Relaxed crystal structures

Sr3Bi2S5F2 (Imm2), relaxed in HSE06:
{"group": "Imm2", "cell": {"a": 4.086, "b": 33.902, "c": 4.136}, "sites": [["Sr", "2a", 0, 0, 0], ["Sr", "4d", 0, 0.2081, 0.0255], ["Bi", "4d", 0, 0.4016, 0.0395], ["S", "2b", 0, 0.5, 0.0016], ["S", "4d", 0, 0.0912, 0.97], ["S", "4d", 0, 0.3283, 0.0268], ["F", "4d", 0, 0.2499, 0.5264]]}

BiCd2BF4 (I-42d), relaxed in HSE06:
{"group": "I-42d", "cell": {"a": 7.639, "c": 14.384}, "sites": [["Bi", "4a", 0, 0, 0], ["B", "4b", 0, 0, 0.5], ["Cd", "8d", 0.1295, 0.25, 0.125], ["F", "16e", 0.3732, 0.4211, 0.0563]]}

BiCd2BF4 (C2), relaxed in HSE06:
{"group": "C2", "cell": {"a": 16.082, "b": 7.618, "c": 7.524, "beta": 117.18}, "sites": [["Bi", "4c", 0.1258, 0, 0.3716], ["Cd", "2a", 0, 0.8608, 0], ["Cd", "2b", 0, 0.1364, 0.5], ["Cd", "4c", 0.2477, 0.75, 0.6358], ["B", "4c", 0.123, 0.5098, 0.8714], ["F", "4c", 0.0482, 0.6137, 0.856], ["F", "4c", 0.0911, 0.3879, 0.7155], ["F", "4c", 0.1621, 0.423, 0.0551], ["F", "4c", 0.1908, 0.6177, 0.8588]]}

BiZn2BF4 (I-4), relaxed in HSE06:
{"group": "I-4", "cell": {"a": 7.068, "c": 13.633}, "sites": [["Bi", "2a", 0, 0, 0], ["Bi", "2c", 0, 0.5, 0.25], ["Zn", "8g", 0.1392, 0.2485, 0.1248], ["B", "2b", 0, 0, 0.5], ["B", "2d", 0, 0.5, 0.75], ["F", "8g", 0.0399, 0.6569, 0.8088], ["F", "8g", 0.0891, 0.1347, 0.5593]]}

BiCd2BF4 (I-4), relaxed in HSE06:
{"group": "I-4", "cell": {"a": 7.517, "c": 14.416}, "sites": [["Bi", "2a", 0, 0, 0], ["Bi", "2c", 0, 0.5, 0.25], ["Cd", "8g", 0.1385, 0.2494, 0.1248], ["B", "2b", 0, 0, 0.5], ["B", "2d", 0, 0.5, 0.75], ["F", "8g", 0.0367, 0.6477, 0.8058], ["F", "8g", 0.0827, 0.1277, 0.556]]}

BiCd2AlCl4 (I41/amd), relaxed in r2SCAN:
{"group": "I4_1/amd", "origin": 2, "cell": {"a": 8.234, "c": 15.885}, "sites": [["Bi", "4a", 0, 0.75, 0.125], ["Cd", "8c", 0, 0, 0], ["Al", "4b", 0, 0.25, 0.375], ["Cl", "16h", 0, 0.0353, 0.2987]]}

Sr3Bi4CdO12 (P1), relaxed in HSE06:
{"group": "P1", "cell": {"a": 5.896, "b": 6.044, "c": 8.453, "alpha": 90.04, "beta": 90.01, "gamma": 90.78}, "sites": [["Cd", "1a", 0.5055, 0.0158, 0.7491], ["Sr", "1a", 0.5135, 0.9415, 0.2462], ["Sr", "1a", 0.0115, 0.5533, 0.7463], ["Sr", "1a", 0.9919, 0.4511, 0.2504], ["Bi", "1a", 0, 0.0061, -0.0011], ["Bi", "1a", 0.5052, 0.4864, 0.5025], ["Bi", "1a", -0.0005, 0.0048, 0.5016], ["Bi", "1a", 0.504, 0.482, -0.0039], ["O", "1a", 0.6956, 0.2046, 0.4343], ["O", "1a", 0.3408, 0.7826, 0.5732], ["O", "1a", 0.8191, 0.7177, 0.0556], ["O", "1a", 0.1619, 0.3111, 0.9594], ["O", "1a", 0.7985, 0.6751, 0.464], ["O", "1a", 0.196, 0.3233, 0.5378], ["O", "1a", 0.711, 0.1978, 0.0618], ["O", "1a", 0.2949, 0.8397, 0.9345], ["O", "1a", 0.1028, 0.031, 0.238], ["O", "1a", 0.8771, 0.9604, 0.7658], ["O", "1a", 0.4105, 0.5357, 0.2643], ["O", "1a", 0.5964, 0.3939, 0.7361]]}

BiHgZnBF4 (C2), relaxed in r2SCAN:
{"group": "I2", "cell": {"a": 6.926, "b": 14.662, "c": 6.984, "beta": 88.64}, "sites": [["Bi", "2a", 0, 0, 0], ["Bi", "2b", 0.5, 0.2187, 0], ["Zn", "4c", 0.2375, 0.1135, 0.1763], ["Hg", "4c", 0.9066, 0.861, 0.2551], ["B", "2a", 0, 0.5233, 0], ["B", "2b", 0.5, 0.7301, 0], ["F", "4c", 0.1568, 0.5821, 0.0533], ["F", "4c", 0.9449, 0.4723, 0.1564], ["F", "4c", 0.6658, 0.7818, -0.0043], ["F", "4c", 0.4969, 0.6724, 0.1654]]}

Sr4Bi3SbO12 (P-1), relaxed in r2SCAN:
{"group": "P-1", "cell": {"a": 5.903, "b": 6.066, "c": 8.435, "alpha": 89.91, "beta": 89.83, "gamma": 90}, "sites": [["Sr", "2i", 0.4864, 0.0494, 0.7457], ["Sr", "2i", 0.012, 0.5466, 0.7442], ["Bi", "1a", 0, 0, 0], ["Sb", "1h", 0.5, 0.5, 0.5], ["Bi", "1b", 0, 0, 0.5], ["Bi", "1e", 0.5, 0.5, 0], ["O", "2i", 0.6837, 0.2293, 0.4458], ["O", "2i", 0.7725, 0.6889, 0.4531], ["O", "2i", 0.4036, 0.5364, 0.273], ["O", "2i", 0.1855, 0.2875, 0.941], ["O", "2i", 0.7102, 0.1903, 0.0507], ["O", "2i", 0.1016, 0.04, 0.2385]]}

Sr4Bi3PaO12 (P-1), relaxed in HSE06:
{"group": "P-1", "cell": {"a": 5.971, "b": 6.157, "c": 8.558, "alpha": 90.48, "beta": 90.03, "gamma": 90.01}, "sites": [["Sr", "2i", 0.4849, 0.0474, 0.7588], ["Sr", "2i", 0.0132, 0.5509, 0.7563], ["Bi", "1a", 0, 0, 0], ["Pa", "1h", 0.5, 0.5, 0.5], ["Bi", "1b", 0, 0, 0.5], ["Bi", "1e", 0.5, 0.5, 0], ["O", "2i", 0.686, 0.2106, 0.4344], ["O", "2i", 0.7923, 0.6883, 0.444], ["O", "2i", 0.3902, 0.5465, 0.2599], ["O", "2i", 0.1894, 0.2816, 0.9433], ["O", "2i", 0.7161, 0.1937, 0.0515], ["O", "2i", 0.1044, 0.0429, 0.235]]}

NaSr3Bi3WO12 (P1), relaxed in r2SCAN:
{"group": "P1", "cell": {"a": 5.848, "b": 6.128, "c": 8.462, "alpha": 93.36, "beta": 90.03, "gamma": 90.02}, "sites": [["Na", "1a", 0.5167, -0.0738, 0.7597], ["Sr", "1a", 0.5146, 0.9508, 0.2459], ["Sr", "1a", 0.0111, 0.5419, 0.7588], ["Sr", "1a", 0.9912, 0.4553, 0.2451], ["Bi", "1a", 0.0017, -0.0062, -0.0002], ["W", "1a", 0.4999, 0.517, 0.4851], ["Bi", "1a", 0.0092, -0.0108, 0.5013], ["Bi", "1a", 0.498, 0.479, 0.0004], ["O", "1a", 0.67, 0.2789, 0.4222], ["O", "1a", 0.3267, 0.8127, 0.5175], ["O", "1a", 0.7724, 0.7196, 0.4321], ["O", "1a", 0.2227, 0.3855, 0.5155], ["O", "1a", 0.4147, 0.5481, 0.2504], ["O", "1a", 0.5918, 0.5348, 0.6916], ["O", "1a", 0.1642, 0.2946, 0.9593], ["O", "1a", 0.811, 0.7078, 0.0462], ["O", "1a", 0.7118, 0.1882, 0.0605], ["O", "1a", 0.287, 0.7923, 0.9524], ["O", "1a", 0.0973, 0.0398, 0.2421], ["O", "1a", 0.9107, 0.9458, 0.7595]]}

Sr2Ca2Bi3PaO12 (P1), relaxed in HSE06:
{"group": "P1", "cell": {"a": 5.871, "b": 6.084, "c": 8.53, "alpha": 91.1, "beta": 89.92, "gamma": 90}, "sites": [["Ca", "1a", 0.482, 0.056, 0.7588], ["Ca", "1a", -0.0038, 0.5514, 0.7565], ["Sr", "1a", 0.508, 0.9616, 0.2372], ["Sr", "1a", 0.9767, 0.4536, 0.2412], ["Bi", "1a", -0.0088, -0.0008, 0.9793], ["Pa", "1a", 0.4889, 0.5204, 0.4956], ["Bi", "1a", -0.0097, 0.0098, 0.5001], ["Bi", "1a", 0.492, 0.5034, 0.9831], ["O", "1a", 0.6746, 0.2322, 0.4199], ["O", "1a", 0.3279, 0.8336, 0.5586], ["O", "1a", 0.7853, 0.7104, 0.4295], ["O", "1a", 0.178, 0.3592, 0.5494], ["O", "1a", 0.378, 0.5628, 0.256], ["O", "1a", 0.6141, 0.4453, 0.7343], ["O", "1a", 0.1754, 0.2764, 0.906], ["O", "1a", 0.8153, 0.7024, 0.0325], ["O", "1a", 0.6911, 0.1772, 0.0245], ["O", "1a", 0.2751, 0.8039, 0.9133], ["O", "1a", 0.0951, 0.0509, 0.2101], ["O", "1a", 0.866, 0.9381, 0.7447]]}

Sr4Bi3PaO12 (P-1), relaxed in r2SCAN:
{"group": "P-1", "cell": {"a": 8.603, "b": 8.601, "c": 8.564, "alpha": 89.93, "beta": 90.08, "gamma": 88.19}, "sites": [["Sr", "2i", 0.2626, 0.7831, 0.7542], ["Sr", "2i", 0.7738, 0.2815, 0.7486], ["Sr", "2i", 0.2763, 0.2698, 0.7463], ["Sr", "2i", 0.7878, 0.7668, 0.7513], ["Bi", "1a", 0, 0, 0], ["Bi", "1g", 0, 0.5, 0.5], ["Pa", "1e", 0.5, 0.5, 0], ["Pa", "1f", 0.5, 0, 0.5], ["Bi", "1b", 0, 0, 0.5], ["Bi", "1c", 0, 0.5, 0], ["Bi", "1d", 0.5, 0, 0], ["Bi", "1h", 0.5, 0.5, 0.5], ["O", "2i", 0.2361, 0.0488, 0.9406], ["O", "2i", 0.9518, 0.2405, 0.0486], ["O", "2i", 0.0726, 0.9715, 0.2383], ["O", "2i", 0.7392, 0.5507, 0.9377], ["O", "2i", 0.4482, 0.7408, 0.0578], ["O", "2i", 0.5812, 0.4657, 0.2394], ["O", "2i", 0.4521, 0.762, 0.4325], ["O", "2i", 0.7422, 0.9519, 0.4438], ["O", "2i", 0.4678, 0.0835, 0.2609], ["O", "2i", 0.9485, 0.263, 0.4453], ["O", "2i", 0.2391, 0.4493, 0.4481], ["O", "2i", 0.9687, 0.5697, 0.2617]]}

Sr8Bi6PaSbO24 (P-1), relaxed in HSE06:
{"group": "P-1", "cell": {"a": 8.506, "b": 8.521, "c": 8.49, "alpha": 90.27, "beta": 90.18, "gamma": 88.31}, "sites": [["Sr", "2i", 0.2678, 0.7743, 0.7597], ["Sr", "2i", 0.7657, 0.285, 0.7556], ["Sr", "2i", 0.2801, 0.274, 0.7555], ["Sr", "2i", 0.7828, 0.7628, 0.7541], ["Bi", "1a", 0, 0, 0], ["Bi", "1g", 0, 0.5, 0.5], ["Sb", "1e", 0.5, 0.5, 0], ["Pa", "1f", 0.5, 0, 0.5], ["Bi", "1b", 0, 0, 0.5], ["Bi", "1c", 0, 0.5, 0], ["Bi", "1d", 0.5, 0, 0], ["Bi", "1h", 0.5, 0.5, 0.5], ["O", "2i", 0.2354, 0.044, 0.939], ["O", "2i", 0.9576, 0.2399, 0.0508], ["O", "2i", 0.077, 0.9702, 0.2349], ["O", "2i", 0.7266, 0.5458, 0.9496], ["O", "2i", 0.4552, 0.7286, 0.0471], ["O", "2i", 0.5637, 0.4701, 0.2264], ["O", "2i", 0.4484, 0.7606, 0.4356], ["O", "2i", 0.741, 0.9485, 0.442], ["O", "2i", 0.4662, 0.0794, 0.2597], ["O", "2i", 0.9491, 0.2658, 0.4407], ["O", "2i", 0.2388, 0.4494, 0.4535], ["O", "2i", 0.9726, 0.5694, 0.2624]]}
